Relaxed structures from a DFT study of a Si dangling bond (backed by three Si) near the interface of HfO2 on Si(001)

They can include metastable forms and reference structures, such as a clean host or a free molecule. Learned potentials proposed many of the starting structures, and made any amorphous part.

A reaction's end (H4Hf39O90Si104), relaxed in HSE06:
237
Lattice="10.8885 0 0 0 10.8885 0 -0.3885 -0.5417 31.6355" pbc="T T T"
O 1.342 9.364 0.185
O 1.187 4.146 0.309
Si 7.641 8.401 0.404
Si 0.169 10.489 0.406
Si 5.376 10.729 0.45
Si 2.405 3.08 0.564
Si 5.839 4.978 0.739
Si 10.87 5.195 0.661
Si 2.399 8.235 0.715
Si 7.452 3.189 0.774
Si 1.234 1.323 1.694
Si 9.333 9.492 1.706
Si 6.541 1.348 1.873
Si 9.308 4.043 1.947
Si 3.979 4.115 1.94
Si 6.695 6.808 1.906
Si 3.935 9.521 1.896
Si 1.14 6.756 1.979
Si 8.022 -0.008 3.126
Si 2.552 0.029 3.189
Si 10.729 2.615 3.158
Si 5.284 8.137 3.24
Si 10.629 8.163 3.209
Si 5.218 2.671 3.298
Si 2.589 5.454 3.28
Si 8.05 5.487 3.305
Si 1.194 4.028 4.538
Si 1.157 9.533 4.526
Si 6.669 9.528 4.535
Si 3.873 1.33 4.639
Si 9.357 1.317 4.553
Si 6.628 4.077 4.58
Si 3.912 6.818 4.63
Si 9.381 6.82 4.662
Si 5.291 -0.03 5.922
Si 10.701 -0.026 5.93
Si 8.003 2.702 5.911
Si 10.757 5.413 5.929
Si 2.517 8.18 5.924
Si 2.525 2.708 5.961
Si 5.268 5.428 5.956
Si 7.987 8.182 5.951
Si 1.163 1.343 7.293
Si 6.637 1.344 7.29
Si 3.9 4.068 7.316
Si 9.368 4.065 7.266
Si 1.198 6.788 7.307
Si 6.632 6.809 7.289
Si 3.908 9.514 7.274
Si 9.35 9.518 7.318
Si 2.55 -0.011 8.62
Si 10.709 2.715 8.643
Si 8.013 5.442 8.607
Si 5.252 8.148 8.638
Si 7.985 -0.012 8.673
Si 5.272 2.698 8.659
Si 2.549 5.431 8.682
Si 10.71 8.147 8.663
Si 3.882 1.334 10.008
Si 9.358 1.367 10.005
Si 1.176 4.052 10.032
Si 6.656 4.1 9.966
Si 3.923 6.793 10.024
Si 9.352 6.77 10.015
Si 1.207 9.523 9.991
Si 6.593 9.507 10.013
Si -0.134 0.024 11.338
Si 8.014 2.765 11.329
Si 7.941 8.105 11.344
Si 5.218 -0.027 11.376
Si 2.536 2.684 11.395
Si 5.283 5.405 11.354
Si 10.722 5.426 11.392
Si 2.56 8.168 11.356
Si 6.58 1.441 12.607
Si 9.349 9.514 12.568
Si 3.93 4.04 12.718
Si 1.258 6.766 12.711
Si 1.187 1.347 12.816
Si 9.368 4.069 12.773
Si 6.588 6.756 12.766
Si 3.868 9.501 12.787
Si 7.993 0.07 13.79
Si -0.136 8.198 13.915
Si 5.263 2.696 14.113
Si 7.927 5.347 14.129
Si 2.671 5.444 14.095
Si 5.196 8.091 14.134
Si 2.516 -0.04 14.209
Si -0.134 2.768 14.189
Si 6.622 9.661 15.111
Si 9.277 6.937 15.18
Si 9.245 1.331 15.295
Si 3.949 1.313 15.549
Si 1.354 4.127 15.523
Si 1.149 9.361 15.478
Si 6.569 4.034 15.588
Si 3.876 6.782 15.649
H 10.116 6.189 16.247
Si 8.034 8.443 16.406
Si 10.341 10.598 16.538
Si 5.531 0.021 16.744
Si 7.677 2.31 16.757
Si 2.928 2.968 16.878
Si 0.785 5.949 16.937
Si 2.193 7.857 16.965
Si 5.128 5.241 17.079
O 9.159 9.503 17.171
O 6.627 1.137 17.297
O 6.972 7.679 17.314
O 4.031 4.039 17.542
H 8.369 2.859 17.948
O 10.592 0.415 18.006
O 5.022 9.924 17.963
O 2.354 2.325 18.266
O 0.161 5.458 18.32
O 5.741 5.765 18.508
Hf 5.983 7.994 19.041
Hf 9.234 10.229 19.295
Hf 0.999 1.4 19.449
O 7.734 8.966 19.407
O 1.665 10.312 19.55
O 3.925 7.874 19.59
Hf 3.663 9.971 19.674
O 10.57 2.838 19.77
O 8.604 6.13 19.831
O 8.082 0.881 19.881
O 4.323 1.046 19.95
O 5.974 3 20.042
Hf 10.132 4.85 19.996
Hf 3.948 3.157 20.22
O 10.119 8.747 20.297
Hf 6.838 4.942 20.447
O 2.492 4.552 20.501
O 5.486 9.709 20.603
O 8.514 3.77 20.672
O 6.543 7.104 20.733
O 10.485 0.378 20.765
Hf 6.241 0.868 20.773
O 2.088 1.972 21.059
O 4.824 5.048 21.052
Hf 3.337 6.603 21.137
Hf 8.398 7.843 21.165
Hf 9.207 1.995 21.378
Hf 0.859 9.572 21.465
O 0.355 5.261 21.566
O 1.518 7.636 21.582
O 2.949 10.052 21.615
O 7.617 9.878 21.885
O 7.312 1.91 22.185
O 4.041 2.876 22.248
Hf 1.677 3.796 22.297
O 4.432 7.648 22.326
O 9.148 6.344 22.411
O 6.905 4.936 22.496
O 5.241 0.451 22.639
O -0.214 2.807 22.551
Hf 3.196 0.847 22.726
Hf 5.7 9.095 22.747
O 10.182 8.729 22.842
O 3.047 5.431 22.939
Hf 0.167 6.764 23.007
Hf 5.024 4.528 23.224
O 7.424 7.953 23.241
O 1.083 -0.255 23.254
O 9.237 0.753 23.393
O 2.045 2.237 23.676
Hf 8.617 9.747 23.713
Hf 7.846 6.003 24.017
Hf 0.215 1.469 24.083
Hf 6.773 1.48 24.096
O 0.877 5.039 24.07
O 5.978 3.237 24.405
O 1.639 7.722 24.351
O 6.677 10.347 24.425
O 3.315 -0.273 24.48
O 5.748 5.981 24.521
O 9.94 6.644 24.84
O 4.985 8.574 24.756
Hf 2.623 5.988 24.953
O 3.674 4.242 25.091
O 8.558 4.413 25.221
Hf 1.669 9.576 25.259
O 0.254 2.849 25.539
O 5.128 1.324 25.593
O 8.868 9.604 25.702
O 0.744 0.397 25.788
O 7.988 1.505 25.764
Hf 10.525 4.795 25.772
O 7.665 7.037 25.843
Hf 4.798 10.26 25.886
Hf 5.691 7.243 26.105
Hf 4.392 2.99 26.4
O 3.671 6.823 26.494
O 1.423 5.654 26.551
Hf 9.425 7.766 26.57
O 0.356 8.713 26.728
O 3.068 9.485 26.778
Hf 7.815 3.278 26.857
O 5.951 4.163 26.909
O 6.236 9.181 27.05
Hf 8.031 -0.143 27.312
O 2.528 2.686 27.347
Hf 0.5 1.819 27.358
O 9.794 3.38 27.359
O 9.912 5.985 27.513
O 4.519 0.305 27.942
O 9.843 0.487 27.86
O 7.128 1.688 28.03
Hf 2.347 6.648 28.121
O 6.126 6.718 28.125
O 8.921 8.895 28.212
O 1.451 0.21 28.549
O 7.84 4.315 28.742
O 3.691 5.271 28.687
Hf -0.053 9.716 28.692
O 4.749 2.933 28.782
Hf 3.138 9.92 28.79
Hf 5.866 4.869 28.893
Hf 10.107 4.618 29.024
O 1.661 8.45 28.987
O 0.548 2.969 29.086
O 6.956 -0.459 29.182
Hf 2.521 3.607 29.166
O 1.22 5.351 29.189
Hf 6.374 8.471 29.18
Hf 5.658 1.148 29.277
O 4.399 8.454 29.264
O 7.489 7.378 30.516
O 10.234 10.239 30.522
O 4.468 -0.009 30.67
O 2.771 2.439 30.767
O 5.387 4.845 30.813
H 7.28 2.304 30.933
O 9.788 5.109 30.918
H 2.666 7.015 31.198
O 6.101 9.039 31.62
